Relaxed structures from a DFT study of SiH3Cl adsorbed on Si-terminated NiSi2(111) precovered with 2.6 dmap per nm²

They can include metastable forms and reference structures, such as a clean host or a free molecule. Learned potentials proposed many of the starting structures, and made any amorphous part.

A slab (C20ClH51N4Ni48O4Si97), relaxed in rev-vdW-DF2 with the first 72 atoms held:
225
Lattice="13.3188 0 0 -6.6594 11.5344 0 0 0 32.5" pbc="T T F"
Si 2.22 0 6
Si 8.879 0 6
Si -1.11 1.922 6
Si 5.549 1.922 6
Si 2.22 3.845 6
Si 8.879 3.845 6
Si -1.11 5.767 6
Si 5.55 5.767 6
Si -4.44 7.69 6
Si 2.22 7.69 6
Si -1.11 9.612 6
Si 5.55 9.612 6
Ni 4.44 0 6.785
Ni 11.099 0 6.785
Ni 1.11 1.922 6.785
Ni 7.769 1.922 6.785
Ni -2.22 3.845 6.785
Ni 4.44 3.845 6.785
Ni 1.11 5.767 6.785
Ni 7.769 5.767 6.785
Ni -2.22 7.69 6.785
Ni 4.44 7.69 6.785
Ni -5.549 9.612 6.785
Ni 1.11 9.612 6.785
Si 0 0 7.57
Si 6.659 0 7.57
Si 3.33 1.922 7.57
Si 9.989 1.922 7.57
Si 0 3.845 7.57
Si 6.659 3.845 7.57
Si -3.33 5.767 7.57
Si 3.33 5.767 7.57
Si 0 7.69 7.57
Si 6.659 7.69 7.57
Si -3.33 9.612 7.57
Si 3.33 9.612 7.57
Si 4.44 0 9.139
Si 11.099 0 9.139
Si 1.11 1.922 9.139
Si 7.769 1.922 9.139
Si -2.22 3.845 9.139
Si 4.44 3.845 9.139
Si 1.11 5.767 9.139
Si 7.769 5.767 9.139
Si -2.22 7.69 9.139
Si 4.44 7.69 9.139
Si -5.549 9.612 9.139
Si 1.11 9.612 9.139
Ni 0 0 9.924
Ni 6.659 0 9.924
Ni 3.33 1.922 9.924
Ni 9.989 1.922 9.924
Ni 0 3.845 9.924
Ni 6.659 3.845 9.924
Ni -3.33 5.767 9.924
Ni 3.33 5.767 9.924
Ni 0 7.69 9.924
Ni 6.659 7.69 9.924
Ni -3.33 9.612 9.924
Ni 3.33 9.612 9.924
Si 2.22 0 10.709
Si 8.879 0 10.709
Si -1.11 1.922 10.709
Si 5.549 1.922 10.709
Si 2.22 3.845 10.709
Si 8.879 3.845 10.709
Si -1.11 5.767 10.709
Si 5.55 5.767 10.709
Si -4.44 7.69 10.709
Si 2.22 7.69 10.709
Si -1.11 9.612 10.709
Si 5.55 9.612 10.709
Si 0.008 0.019 12.285
Si 6.672 0.011 12.283
Si 3.341 1.931 12.284
Si 9.993 1.936 12.292
Si 0.001 3.856 12.291
Si 6.669 3.863 12.28
Si -3.323 5.777 12.288
Si 3.337 5.78 12.279
Si 0.005 7.708 12.282
Si 6.675 7.7 12.279
Si -3.318 9.623 12.289
Si 3.337 9.627 12.279
Ni 2.227 3.853 13.045
Ni 2.228 7.705 13.048
Ni 5.559 9.623 13.041
Ni 2.225 0.013 13.06
Ni 8.886 0.007 13.071
Ni -1.108 1.934 13.052
Ni 5.568 1.936 13.051
Ni 8.878 3.856 13.051
Ni -1.104 5.786 13.057
Ni 5.557 5.784 13.052
Ni -4.427 7.698 13.068
Ni -1.101 9.624 13.057
Si 4.448 0.011 13.84
Si -2.221 3.853 13.849
Si 4.447 3.852 13.832
Si 1.114 5.775 13.829
Si 4.445 7.701 13.841
Si -5.542 9.618 13.845
Si 11.11 0.009 13.862
Si 1.103 1.932 13.873
Si 7.781 1.937 13.873
Si 7.775 5.768 13.866
Si -2.207 7.704 13.891
Si 1.111 9.618 13.872
Si 2.217 3.847 15.441
Si 5.558 5.784 15.446
Si 2.237 7.7 15.434
Si 5.562 9.615 15.424
Si 2.232 0.011 15.469
Si 8.883 0.004 15.476
Si -1.116 1.941 15.507
Si 5.575 1.937 15.451
Si 8.882 3.859 15.49
Si -1.116 5.777 15.472
Si -4.421 7.681 15.472
Si -1.098 9.632 15.473
Ni 4.454 0.023 16.124
Ni -2.225 3.865 16.124
Ni 4.449 3.86 16.111
Ni 1.127 5.785 16.102
Ni 4.447 7.709 16.15
Ni -5.548 9.618 16.125
Ni 1.099 1.925 16.173
Ni 7.791 1.933 16.164
Ni 7.762 5.77 16.164
Ni -2.197 7.703 16.198
Ni 1.106 9.597 16.186
Ni 4.468 11.531 16.153
Si 6.67 0.032 16.934
Si 3.336 1.947 16.871
Si 3.339 5.765 16.866
Si 6.674 7.703 16.882
Si -3.32 9.614 16.949
Si 3.341 9.634 16.861
Si 10.025 1.911 17.011
Si 6.646 3.832 17.004
Si 0.001 3.897 16.966
Si -3.325 5.764 16.962
Si 0.022 7.656 16.979
Si -6.639 11.519 16.991
H 2.543 0.182 18.495
O -0.068 4.023 18.643
O -3.391 9.768 18.631
O 10.212 1.794 18.674
O 6.57 3.735 18.682
H 1.499 5.332 18.925
H 2.244 7.125 19.014
N 0.153 7.553 19.047
H 8.888 3.35 19.091
H 5.512 5.495 19.076
H -1.323 6.052 19.108
H 7.646 9.472 19.133
H -0.457 9.584 19.106
H 5.317 9.764 19.107
N 6.729 11.345 19.139
H 3.946 3.574 19.227
H 1.807 8.837 19.17
C -4.066 10.885 19.228
H -1.77 8.399 19.347
H 4.622 11.414 19.314
H 1.117 1.641 19.353
H -0.656 1.772 19.394
C 0.571 5.027 19.439
C 1.544 7.824 19.49
C 9.499 2.607 19.634
C 5.832 4.568 19.593
C -0.357 6.251 19.599
C -0.726 8.628 19.579
C -5.491 10.451 19.597
C 5.447 10.746 19.586
C 0.197 1.165 19.716
H 7.872 1.214 19.684
H 6.405 7.354 19.687
H 2.4 10.746 19.758
H -2.116 3.897 19.896
H 4.419 0.134 20.069
C 4.616 3.786 20.072
H 8.098 7.185 20.236
H 7.83 4.871 20.332
C 8.546 1.699 20.413
C -3.236 11.353 20.413
H 4.95 2.827 20.501
C 10.508 3.319 20.518
C 7.052 7.308 20.574
H 1.611 7.74 20.586
H 1.603 3.564 20.657
C 6.804 4.897 20.743
H -0.552 6.43 20.672
H -0.583 8.703 20.67
H -5.594 10.35 20.695
H 5.467 10.626 20.684
H 0.207 1.098 20.819
H 4.055 4.337 20.839
C 0.927 4.42 20.79
H 4.24 6.788 20.768
C 2.23 10.874 20.838
H 2.941 0.671 20.918
H 1.16 10.635 21.049
H 7.905 2.326 21.059
H 11.081 2.584 21.105
H 6.958 8.248 21.132
H -3.118 10.536 21.143
N 9.245 0.692 21.219
H 9.996 4 21.218
H 0.019 4.074 21.31
H 1.427 5.165 21.426
N 6.64 6.199 21.45
H 2.846 10.143 21.386
H 6.727 4.106 21.505
Si 4.615 6.722 22.207
H 8.57 5.974 22.332
C 9.093 0.901 22.649
C 7.525 6.173 22.632
H 5.347 7.887 22.773
H 9.442 1.906 22.927
H 4.706 5.409 22.899
H 8.035 0.797 22.988
Cl 2.648 7.283 23.014
H 7.479 7.143 23.145
H 9.696 0.164 23.201
H 7.193 5.386 23.323
